Relaxed crystal structures

Ba4Cu3SbO12 (R-3m), relaxed in r2SCAN:
{"group": "R-3m", "cell": {"a": 5.727, "c": 28.316}, "sites": [["Ba", "6c", 0, 0, 0.127], ["Ba", "6c", 0, 0, 0.2884], ["Sb", "3a", 0, 0, 0], ["Cu", "3b", 0, 0, 0.5], ["Cu", "6c", 0, 0, 0.4108], ["O", "18h", 0.4809, 0.5191, 0.1253], ["O", "18h", 0.5033, 0.4967, 0.2928]]}

Ba4Cu3ReO12 (R-3m), relaxed in PBEsol:
{"group": "R-3m", "cell": {"a": 5.647, "c": 28.415}, "sites": [["Ba", "6c", 0, 0, 0.1324], ["Ba", "6c", 0, 0, 0.2826], ["Re", "3a", 0, 0, 0], ["Cu", "3b", 0, 0, 0.5], ["Cu", "6c", 0, 0, 0.4115], ["O", "18h", 0.4888, 0.5112, 0.1218], ["O", "18h", 0.5088, 0.4912, 0.2957]]}

Ba4Cu3MoO12 (C2/m), relaxed in r2SCAN:
{"group": "C2/m", "cell": {"a": 9.894, "b": 5.677, "c": 10.014, "beta": 109.78}, "sites": [["Ba", "4i", 0.1325, 0, 0.3887], ["Ba", "4i", 0.2843, 0, 0.8572], ["Mo", "2a", 0, 0, 0], ["Cu", "2d", 0.5, 0, 0.5], ["Cu", "4i", 0.4156, 0, 0.2329], ["O", "4i", 0.6164, 0, 0.364], ["O", "8j", 0.3885, 0.2229, 0.3733], ["O", "4i", 0.1979, 0, 0.1197], ["O", "8j", 0.9565, 0.2406, 0.1141]]}

Ra4Cu3TeO12 (C2/m), relaxed in r2SCAN:
{"group": "C2/m", "cell": {"a": 10.187, "b": 5.821, "c": 10.168, "beta": 110.02}, "sites": [["Ra", "4i", 0.1324, 0, 0.3862], ["Ra", "4i", 0.2841, 0, 0.8594], ["Te", "2a", 0, 0, 0], ["Cu", "2d", 0.5, 0, 0.5], ["Cu", "4i", 0.42, 0, 0.2351], ["O", "4i", 0.6137, 0, 0.3654], ["O", "8j", 0.3924, 0.2154, 0.3722], ["O", "4i", 0.194, 0, 0.1206], ["O", "8j", 0.9579, 0.2376, 0.115]]}

RaCu2O4 (Cmmm), relaxed in r2SCAN:
{"group": "Cmmm", "cell": {"a": 5.343, "b": 11.542, "c": 3.93}, "sites": [["Ra", "2a", 0, 0, 0], ["Cu", "4j", 0, 0.254, 0.5], ["O", "8q", 0.242, 0.1438, 0.5]]}

Ra4Cu3TeO12 (R-3m), relaxed in r2SCAN:
{"group": "R-3m", "cell": {"a": 5.856, "c": 28.611}, "sites": [["Ra", "6c", 0, 0, 0.1213], ["Ra", "6c", 0, 0, 0.2892], ["Cu", "3a", 0, 0, 0], ["Te", "3b", 0, 0, 0.5], ["Cu", "6c", 0, 0, 0.4041], ["O", "18h", 0.4827, 0.5173, 0.1251], ["O", "18h", 0.5023, 0.4977, 0.2938]]}
